Relaxed point defects in K2GaAlSe4 (I-42m)

Each is one defect in a periodic cell, named by the atoms that it adds and removes. Nearby atoms may have rearranged, and its site needn't be the most stable one. Unless it was free, the lattice is the bulk crystal's, which may come from another functional.

Al in place of one Se atom (Al7Ga6K12Se23, charge +1), loosely relaxed in r2SCAN:
48
Lattice="4.0328 4.0328 9.6967 -4.0328 -4.0328 9.6967 8.0655 -8.0655 0" pbc="T T T"
Se 5.391 -5.277 1.592
Se 2.805 -2.684 1.591
Ga 4.076 -3.998 3.23
Al -0.238 -0.239 3.75
Se 2.788 -5.281 4.839
Se 5.337 -2.739 4.875
Se 6.652 -6.832 5.121
Se 1.234 -1.418 5.118
K 3.955 -8.106 6.459
K -0.039 -4.117 6.458
K 8.03 -4.082 6.463
Al 4.047 -4.025 6.474
K 3.987 -0.042 6.462
Ga -0.061 -0.065 6.703
Se 1.302 -6.774 8.054
Se 5.345 -5.291 8.074
Se 2.782 -2.722 8.071
Se 6.82 -1.251 8.103
Se 1.271 1.261 8.19
Se -1.36 -1.364 8.273
Ga -3.745 -3.747 9.16
Al 0.048 -8.03 9.679
K 4.008 -7.884 9.654
K 0.185 -4.064 9.654
Ga 4.094 -3.974 9.69
K 8.135 -3.995 9.696
K 4.08 0.061 9.696
Al -0.015 -0.021 9.767
Se 6.761 -6.762 11.298
Se 2.808 -5.258 11.315
Se 5.367 -2.705 11.315
Se 1.303 -1.315 11.3
Al 4.807 -11.284 11.419
Se 2.972 2.969 11.399
Al 4.085 -3.985 12.914
K 8.048 -4.003 12.924
Ga -0.014 -0.018 12.866
K 4.069 -0.021 12.922
K 4.001 -7.938 12.968
K 0.124 -4.071 12.965
Se -1.353 -1.354 14.397
Se 5.331 -5.303 14.506
Se 2.769 -2.737 14.505
Se 1.273 1.265 14.459
Al -0.064 -0.066 15.936
Ga 4.036 -4.032 16.132
Se 6.705 -6.788 17.477
Se 1.275 -1.365 17.48

Al in place of one Se atom (Al7Ga6K12Se23, charge +3), loosely relaxed in r2SCAN:
48
Lattice="4.0328 4.0328 9.6967 -4.0328 -4.0328 9.6967 8.0655 -8.0655 0" pbc="T T T"
Se 5.31 -5.334 1.602
Se 2.742 -2.762 1.603
Ga 4.023 -4.049 3.244
Al -0.518 -0.519 3.715
Se 2.757 -5.313 4.884
Se 5.295 -2.782 4.891
Se 6.714 -6.81 4.99
Se 1.253 -1.363 4.99
K 3.949 -8.021 6.438
K 0.045 -4.126 6.439
Al 4.028 -4.043 6.504
K 8.077 -3.91 6.505
K 4.162 0.008 6.504
Ga 0.128 0.123 6.528
Se 1.216 -6.857 8.004
Se 5.335 -5.325 8.094
Se 2.747 -2.733 8.092
Se -1.304 -1.31 8.081
Se 6.759 -1.309 8.084
Se 1.377 1.364 8.171
K 3.685 -7.813 9.606
K 0.254 -4.386 9.606
Al 0.057 0.044 9.562
Ga 4.417 -11.708 9.728
Ga 4.035 -4.033 9.698
K 8.078 -3.915 9.693
K 4.161 0.014 9.694
Al 8.04 -0.034 9.68
Al 6.32 -9.809 10.519
Se 6.47 -7.252 11.217
Se 11.083 -5.043 11.22
Se 0.809 -1.611 11.223
Se 2.757 -5.31 11.348
Se 5.302 -2.766 11.323
Al 4.025 -4.043 12.934
K 7.912 -3.919 12.924
K 4.157 -0.152 12.925
K 3.8 -8.061 13.002
K 0.004 -4.278 13.003
Ga -0.108 -0.111 13.002
Se 1.309 1.3 14.334
Se 5.304 -5.364 14.498
Se 2.707 -2.761 14.497
Se 6.785 -9.344 14.698
Ga 3.974 -4.094 16.102
Al 0.09 0.091 16.198
Se 6.943 -6.645 17.795
Se 1.416 -1.122 17.799

Al in place of one Se atom (Al7Ga6K12Se23, charge +5), loosely relaxed in r2SCAN:
48
Lattice="4.0328 4.0328 9.6967 -4.0328 -4.0328 9.6967 8.0655 -8.0655 0" pbc="T T T"
Al 1.245 -1.385 0.669
Se 5.313 -5.227 1.599
Se 2.942 -2.512 1.618
Ga 4.293 -4.193 3.474
Al 7.312 -8.744 3.914
Se 6.724 -6.715 4.878
Se 2.792 -5.256 4.93
Se 5.384 -2.701 4.916
Se 1.254 -1.284 4.917
Ga 8.084 -7.944 6.5
K 4.054 -7.832 6.521
K 0.071 -4.009 6.502
Al 4.101 -3.989 6.544
K 7.984 -3.847 6.483
K 4.115 -0.048 6.463
Se 1.345 -6.686 8.084
Se 5.38 -5.279 8.115
Se 2.778 -2.728 8.062
Se 6.784 -1.131 8.132
Se 6.909 -9.17 8.18
Se 9.417 -6.65 8.207
Ga 10.945 -4.818 8.685
Al 0.09 -7.968 9.618
K 4.047 -7.877 9.735
Ga 4.044 -4.036 9.734
K 0.383 -3.882 9.696
K 7.779 -3.807 9.734
K 3.982 -0.394 9.688
Al 8.081 -7.945 9.859
Se 3.113 2.788 11.216
Se 6.803 -6.628 11.358
Se 2.78 -5.295 11.383
Se 5.289 -2.73 11.368
Se 1.314 -1.201 11.361
Ga 8.129 -7.921 12.875
K 4.11 -7.942 12.974
Al 4.036 -4.005 12.986
K 0.176 -3.912 13.013
K 7.829 -3.872 12.968
K 4.185 -0.187 12.975
Se 9.548 -6.52 14.412
Se 6.938 -9.128 14.604
Se 5.354 -5.267 14.588
Se 2.779 -2.682 14.582
Al 7.985 -7.531 15.948
Ga 4.078 -3.952 16.174
Se 6.676 -6.62 17.718
Se 1.151 -1.298 17.731

Al in place of one Se atom (Al7Ga6K12Se23, charge -1, atomic moments summing to 0.7 μB), relaxed in r2SCAN:
48
Lattice="4.0328 4.0328 9.6967 -4.0328 -4.0328 9.6967 8.0655 -8.0655 0" pbc="T T T"
Se 5.331 -5.307 1.592
Se 2.761 -2.738 1.589
Ga 4.023 -4.044 3.215
Al 0.099 0.095 3.32
Se 2.749 -5.317 4.852
Se 5.298 -2.773 4.861
Se 6.73 -6.807 4.954
Se 1.254 -1.344 4.959
K 4.016 -8.14 6.452
K -0.068 -4.059 6.454
K 8.066 -4.094 6.466
Al 4.021 -4.048 6.466
Ga -0.045 -0.046 6.535
K 3.977 -0.007 6.464
Se 1.269 -6.804 8.068
Se 5.319 -5.315 8.067
Se 2.756 -2.746 8.067
Se 6.788 -1.283 8.079
Se 1.255 1.245 8.139
Se -1.321 -1.32 8.18
Ga -3.827 -3.834 9.615
K 3.983 -8.011 9.655
K 0.051 -4.088 9.654
K 8.22 -4.052 9.697
Ga 4.067 -4.001 9.687
Al -0.023 -0.027 9.739
Al 8.061 -0.009 9.686
K 4.018 0.133 9.698
Se 6.793 -6.749 11.306
Se 2.78 -5.284 11.312
Se 5.348 -2.723 11.305
Al -2.587 -2.589 11.337
Se 1.311 -1.283 11.308
Se 2.873 2.871 11.339
K 8.176 -4.055 12.916
Al 4.069 -4.002 12.903
Ga -0.016 -0.017 12.913
K 4.012 0.105 12.915
K 3.978 -8.019 12.963
K 0.046 -4.091 12.963
Se 5.321 -5.31 14.496
Se 2.762 -2.747 14.495
Se -1.311 -1.311 14.503
Se 1.265 1.255 14.528
Ga 4.024 -4.047 16.128
Al -0.034 -0.04 16.117
Se 6.716 -6.798 17.618
Se 1.266 -1.361 17.618

Al in place of one Se atom (Al7Ga6K12Se23, charge -3), loosely relaxed in r2SCAN:
48
Lattice="4.0328 4.0328 9.6967 -4.0328 -4.0328 9.6967 8.0655 -8.0655 0" pbc="T T T"
Se 5.366 -5.304 1.574
Se 2.726 -2.717 1.557
Al 0.194 0.156 3.091
Ga 3.953 -4.102 3.217
Se 6.737 -6.787 4.895
Se 5.267 -2.791 4.879
Se 1.283 -1.352 4.905
Se 2.686 -5.369 4.965
K 4.044 -8.159 6.449
Al 4.002 -4.056 6.478
K 8.068 -4.134 6.457
K -0.095 -4.035 6.462
Ga -0.067 -0.072 6.459
K 3.949 0.007 6.456
Se 1.255 -6.809 8.079
Se 5.322 -5.313 8.075
Se 2.755 -2.739 8.085
Se -1.331 -1.337 8.147
Se 6.773 -1.295 8.076
Se 1.204 1.191 8.153
K 3.998 -8.056 9.636
K 0.012 -4.081 9.65
K 8.301 -4.057 9.687
Ga 4.073 -3.998 9.694
Al 8.044 -0.014 9.705
K 3.997 0.2 9.685
Al -0.093 -0.1 9.776
Ga 4.272 -11.845 9.85
Se 6.842 -6.68 11.315
Se 2.784 -5.287 11.317
Se 5.364 -2.723 11.316
Al -2.405 -2.406 11.296
Se 1.376 -1.246 11.321
Se 2.775 2.757 11.365
Al 4.071 -4.004 12.904
K 8.231 -4.028 12.923
Ga -0.014 -0.014 12.908
K 4.032 0.133 12.929
K 3.979 -8.075 12.953
K -0.018 -4.095 12.954
Se 6.765 -9.359 14.509
Se 5.316 -5.312 14.493
Se 2.76 -2.756 14.49
Se 1.257 1.246 14.548
Ga 4.019 -4.052 16.136
Al -0.04 -0.04 16.172
Se 6.685 -6.776 17.592
Se 1.276 -1.383 17.604

Al in place of one Se atom (Al7Ga6K12Se23, charge +2, atomic moments summing to 0.5 μB), loosely relaxed in r2SCAN:
48
Lattice="4.0328 4.0328 9.6967 -4.0328 -4.0328 9.6967 8.0655 -8.0655 0" pbc="T T T"
Se 5.474 -5.372 1.612
Se 2.903 -2.81 1.588
Al 7.589 -6.916 2.031
Ga 4.137 -4.035 3.279
Al -0.944 -1.055 4.042
Se 6.684 -6.937 4.901
Se 2.847 -5.311 4.857
Se 5.393 -2.743 4.864
Se 1.185 -1.487 4.958
K 8.085 -4.069 6.424
K 3.996 -8.018 6.454
K 0.066 -4.157 6.473
Al 4.097 -4.015 6.474
K 4.114 0.004 6.463
Ga 0.045 -0.071 6.59
Se 2.818 -2.713 8.045
Se 1.345 -6.792 8.06
Se 5.384 -5.295 8.053
Se 6.855 -1.276 8.075
Se 1.33 1.266 8.072
Se -1.299 -1.321 8.203
Ga 4.459 -11.461 9.381
Al 0.099 -8.086 9.624
K 8.117 -4.024 9.64
K 4.074 -7.876 9.655
K 0.195 -4.06 9.653
Ga 4.094 -3.995 9.659
Al 0.051 0 9.695
K 4.12 0.117 9.687
Se 6.836 -6.749 11.253
Se 2.791 -5.262 11.29
Se 5.366 -2.726 11.276
Se 1.365 -1.29 11.253
Se 10.804 -5.161 11.43
Ga 0.064 0.005 12.798
K 4.133 -7.794 12.941
K 0.037 -4.077 12.926
Al 4.069 -3.994 12.889
K 7.871 -3.982 12.886
K 4.207 -0.217 12.899
Se 1.375 1.304 14.447
Se 5.357 -5.272 14.487
Se 2.774 -2.746 14.51
Se -1.189 -1.243 14.45
Ga 4.077 -4.029 16.123
Al 0.009 0.003 16.112
Se 6.766 -6.675 17.508
Se 1.357 -1.155 17.705

Al in place of one Se atom (Al7Ga6K12Se23, charge +4, atomic moments summing to 0.7 μB), loosely relaxed in r2SCAN:
48
Lattice="4.0328 4.0328 9.6967 -4.0328 -4.0328 9.6967 8.0655 -8.0655 0" pbc="T T T"
Al 1.15 -1.295 0.665
Se 5.286 -5.193 1.575
Se 2.853 -2.516 1.572
Ga 4.268 -4.156 3.448
Al -0.672 -0.761 4.031
Se 6.76 -6.788 4.945
Se 2.799 -5.261 4.913
Se 5.382 -2.692 4.91
Se 1.313 -1.356 5.058
K 4.064 -7.865 6.497
K 0.061 -4.039 6.509
Al 4.096 -3.984 6.532
K 8.029 -3.903 6.459
K 4.102 0.046 6.473
Ga 8.074 -8.035 6.612
Se 1.33 -6.688 8.056
Se 5.374 -5.278 8.099
Se 2.789 -2.722 8.068
Se 6.777 -1.129 8.092
Se 9.404 -6.698 8.151
Se 6.816 -9.27 8.257
Ga 10.879 -4.689 8.776
Al 0.053 -7.946 9.591
K 4.031 -7.886 9.709
Ga 4.049 -4.03 9.721
K 0.361 -3.887 9.685
K 7.793 -3.816 9.712
K 3.968 -0.337 9.682
Al 8.084 -7.964 9.814
Se 6.822 -6.639 11.346
Se 1.323 -1.208 11.349
Se 2.775 -5.285 11.365
Se 5.297 -2.72 11.35
Se 3.095 2.857 11.372
Ga 8.147 -7.924 12.879
K 4.113 -7.969 12.96
Al 4.031 -3.99 12.961
K 0.141 -3.925 13.008
K 7.896 -3.892 12.952
K 4.185 -0.162 12.964
Se 9.564 -6.555 14.437
Se 5.34 -5.258 14.536
Se 6.96 -9.134 14.594
Se 2.764 -2.666 14.55
Al 8.094 -7.637 16.03
Ga 4.073 -3.95 16.13
Se 6.706 -6.511 17.576
Se 1.242 -1.191 17.721

Al in place of one Se atom (Al7Ga6K12Se23, charge -2, atomic moments summing to 0.4 μB), relaxed in r2SCAN:
48
Lattice="4.0328 4.0328 9.6967 -4.0328 -4.0328 9.6967 8.0655 -8.0655 0" pbc="T T T"
Se 5.32 -5.311 1.589
Se 2.755 -2.745 1.589
Ga 4.021 -4.046 3.214
Al 0.152 0.121 3.16
Se 6.737 -6.79 4.89
Se 2.745 -5.32 4.851
Se 5.293 -2.773 4.86
Se 1.284 -1.355 4.907
K 4.045 -8.148 6.447
K 8.08 -4.131 6.467
K -0.085 -4.033 6.454
Al 4.016 -4.048 6.462
Ga -0.058 -0.063 6.468
K 3.945 0.011 6.467
Se 6.734 -9.392 8.147
Se 1.259 -6.81 8.065
Se 5.311 -5.318 8.061
Se 2.753 -2.753 8.067
Se 6.781 -1.287 8.078
Se 1.212 1.203 8.149
K 3.999 -8.039 9.648
K 0.025 -4.066 9.655
K 8.25 -4.078 9.693
Ga 4.062 -4.008 9.689
Al 8.052 -0.013 9.684
K 3.986 0.17 9.694
Ga -3.816 -3.828 9.779
Al -0.084 -0.083 9.77
Al 5.622 -10.5 11.307
Se 6.827 -6.698 11.323
Se 2.771 -5.293 11.313
Se 5.347 -2.731 11.307
Se 1.354 -1.255 11.323
Se 2.786 2.776 11.351
K 8.21 -4.065 12.922
Al 4.063 -4.01 12.901
Ga -0.017 -0.017 12.92
K 4.002 0.126 12.924
K 4.005 -8.053 12.96
K 0.003 -4.062 12.961
Se 6.767 -9.36 14.534
Se 5.316 -5.315 14.494
Se 2.758 -2.753 14.492
Se 1.258 1.248 14.56
Ga 4.016 -4.054 16.126
Al -0.03 -0.033 16.183
Se 6.703 -6.78 17.644
Se 1.284 -1.376 17.641

Al in place of one K atom (Al7Ga6K11Se24, charge +2), relaxed in r2SCAN:
48
Lattice="4.0328 4.0328 9.6967 -4.0328 -4.0328 9.6967 8.0655 -8.0655 0" pbc="T T T"
Se 2.786 -2.788 1.656
Ga 4.226 -3.927 3.237
Al 0.048 -0.053 3.243
Se 2.919 -5.435 4.671
Se 6.818 -6.836 4.837
Se 1.335 -1.346 4.843
Se 5.453 -2.9 5.026
Al 3.967 -4.219 6.44
K 8.227 -4.221 6.392
K -0.065 -3.923 6.434
Ga 0.027 -0.068 6.467
K 4.037 -0.005 6.461
K 4.125 -8.355 6.606
Se 1.112 -6.578 7.992
Se 2.793 -2.747 7.962
Se -1.261 -1.297 8.104
Se 6.835 -1.341 8.114
Se 1.292 1.234 8.086
Se 4.794 -5.766 8.426
Al 2.809 -6.774 9.671
K 8.196 -4.15 9.7
K -0.153 -3.896 9.691
Ga 3.956 -3.819 9.729
Al 0.004 -0.029 9.698
K 3.967 0.08 9.694
Ga 4.051 4 9.696
Se 1.819 -8.768 10.879
Se 6.85 -6.788 11.322
Se -2.739 -2.819 11.319
Se 5.409 -2.773 11.297
Se 1.333 -1.322 11.275
Se 2.78 2.719 11.339
Se 2.578 -5.083 11.359
K 4.314 -8.201 12.795
Ga 0.065 -0.039 12.918
K 4.051 -0.004 12.923
K 8.225 -4.213 13.007
K -0.099 -3.98 12.955
Al 4.203 -4.004 12.972
Se 5.387 -5.413 14.498
Se 2.811 -2.803 14.513
Se -1.2 -1.35 14.538
Se 1.332 1.19 14.576
Ga 3.965 -4.255 16.036
Al 0.039 -0.091 16.172
Se 6.781 -6.888 17.738
Se 1.328 -1.356 17.787
Al 3.938 -3.908 19.303

Al in place of one K atom (Al7Ga6K11Se24, charge +1, atomic moments summing to 0.5 μB), relaxed in r2SCAN:
48
Lattice="4.0328 4.0328 9.6967 -4.0328 -4.0328 9.6967 8.0655 -8.0655 0" pbc="T T T"
Se 5.549 -5.041 1.443
Se 2.726 -2.747 1.637
Ga 4.116 -3.99 3.224
Al 0.05 -0.044 3.231
Se 6.823 -6.825 4.828
Se 2.828 -5.371 4.771
Se 1.331 -1.335 4.833
Se 5.379 -2.816 4.918
K 8.108 -4.179 6.403
Al 4.007 -4.109 6.44
K -0.017 -3.983 6.435
Ga 0.034 -0.057 6.461
K 4.04 0.003 6.457
K 4.156 -8.256 6.631
Se 2.758 -2.719 8.001
Se 1.212 -6.7 8.105
Se -1.24 -1.306 8.095
Se 6.814 -1.309 8.1
Se 1.285 1.253 8.084
Se 5.083 -5.503 8.191
Al 3.083 -7.119 9.705
K 8.156 -4.089 9.695
Ga -4.019 -4.034 9.689
K -0.094 -3.942 9.687
Ga 4.018 -3.889 9.66
Al -0.003 -0.016 9.694
Al 7.963 0.049 9.697
K 3.974 0.063 9.689
Se 6.832 -6.771 11.307
Se 2.678 -5.225 11.282
Se -2.72 -2.815 11.316
Se 5.365 -2.777 11.306
Se 1.314 -1.31 11.284
Se 2.774 2.742 11.327
K 4.244 -8.198 12.763
Al 4.169 -4.062 12.95
K -0.043 -4.018 12.943
Ga 0.038 -0.019 12.915
K 4.036 -0.01 12.918
K 8.193 -4.1 12.991
Se 5.399 -5.406 14.514
Se 2.829 -2.821 14.517
Se -1.23 -1.321 14.538
Se 1.316 1.222 14.566
Ga 4.044 -4.195 16.094
Al 0.018 -0.052 16.163
Se 6.775 -6.841 17.741
Se 1.312 -1.322 17.767

One K vacancy (Al16Ga16K31Se64, charge -1), relaxed in r2SCAN:
127
Lattice="0 16.1311 0 -16.1311 0 0 -8.0655 8.0655 12.929" pbc="T T T"
Al -12.069 4.035 -0.001
K -8.067 4.036 -0.001
K -12.079 8.079 -0.001
Ga -8.067 8.077 0.002
K -4.046 8.076 0
Ga 0.001 8.095 0.001
Al -4.042 12.097 -0.001
K -0.002 12.1 -0.001
K -12.081 16.116 -0.001
K -4.048 16.112 -0.001
Ga -0.002 16.099 -0.001
Se -14.806 1.2 1.607
Se -6.793 1.269 1.631
Se -10.789 2.75 1.604
Se -2.827 2.71 1.584
Se -5.34 5.317 1.604
Se -13.302 5.357 1.585
Se -9.341 6.798 1.639
Se -1.324 6.864 1.612
Se -14.843 9.379 1.633
Se -6.791 9.359 1.638
Se -10.805 10.824 1.607
Se -2.763 10.823 1.607
Se -13.368 13.374 1.606
Se -5.325 13.373 1.607
Se -9.342 14.839 1.64
Se -1.287 14.818 1.637
K -16.128 4.03 2.604
K -8.062 4.032 3.234
Ga -4.063 4.005 3.213
Ga -12.069 4.058 3.214
Al -16.152 8.099 3.214
K -12.102 8.079 3.231
Al -8.068 8.078 3.247
K -4.044 8.068 3.234
K -16.129 12.096 3.235
Ga -12.09 12.099 3.242
Ga -4.043 12.095 3.243
Al -16.107 16.099 3.214
K -12.091 16.134 3.233
Al -8.063 16.122 3.245
K -4.034 16.124 3.232
K -8.063 12.099 3.305
Se -18.895 5.302 4.817
Se -14.864 6.797 4.795
Se -6.787 6.795 4.847
Se -17.419 9.361 4.841
Se -14.839 14.832 4.838
Se -17.394 17.397 4.8
Se -9.347 17.407 4.843
Se -13.368 18.895 4.823
Se -10.798 5.329 4.865
Se -9.345 9.357 4.855
Se -13.374 10.815 4.87
Se -5.323 10.824 4.886
Se -18.889 13.381 4.866
Se -10.809 13.373 4.881
Se -6.791 14.846 4.858
Se -5.333 18.868 4.87
K -16.133 4.035 6.249
Al -12.097 4.031 6.44
Al -4.032 4.036 6.439
Ga -16.126 8.062 6.446
Ga -16.132 16.125 6.447
K -8.068 4.037 6.463
K -12.101 8.066 6.463
Ga -8.068 8.072 6.488
K -4.032 8.063 6.464
Al -20.159 12.1 6.483
K -16.133 12.1 6.464
Al -12.102 12.098 6.482
K -20.159 16.126 6.464
K -12.095 16.129 6.464
Ga -8.074 16.132 6.487
K -8.067 12.102 6.677
Se -13.385 5.307 8.042
Se -18.876 18.89 8.041
Se -5.307 5.314 8.054
Se -17.407 6.775 8.075
Se -9.363 6.767 8.089
Se -14.847 9.339 8.085
Se -6.801 9.34 8.134
Se -18.865 10.808 8.063
Se -10.834 10.829 8.098
Se -13.397 13.388 8.062
Se -5.297 13.366 8.101
Se -17.414 14.856 8.09
Se -9.333 14.861 8.139
Se -14.854 17.419 8.071
Se -6.772 17.432 8.084
Se -10.823 18.883 8.054
K -16.128 20.161 9.622
Al -8.09 8.034 9.712
K -20.17 8.06 9.694
Al -16.132 8.055 9.683
K -12.111 8.066 9.696
Ga -20.138 12.073 9.716
K -16.129 12.097 9.694
Ga -12.127 12.12 9.714
K -20.155 16.136 9.695
Al -16.129 16.143 9.685
K -12.097 16.14 9.695
Al -8.041 16.167 9.713
Ga -20.156 20.163 9.682
Ga -12.108 20.163 9.682
K -8.063 20.162 9.692
K -8.065 12.097 10.317
Se -17.407 9.335 11.291
Se -9.391 9.264 11.316
Se -21.372 10.776 11.349
Se -13.409 10.811 11.325
Se -18.854 13.385 11.321
Se -10.891 13.419 11.343
Se -22.872 14.933 11.315
Se -14.857 14.863 11.294
Se -17.406 17.426 11.292
Se -9.351 17.442 11.294
Se -21.433 18.89 11.322
Se -13.389 18.887 11.32
Se -18.873 21.441 11.315
Se -10.828 21.437 11.318
Se -22.912 22.885 11.292
Se -14.857 22.903 11.29
Al -12.126 12.097 12.927
Al -20.153 20.166 12.927
K -16.133 20.167 12.928
Ga -16.134 24.184 12.927
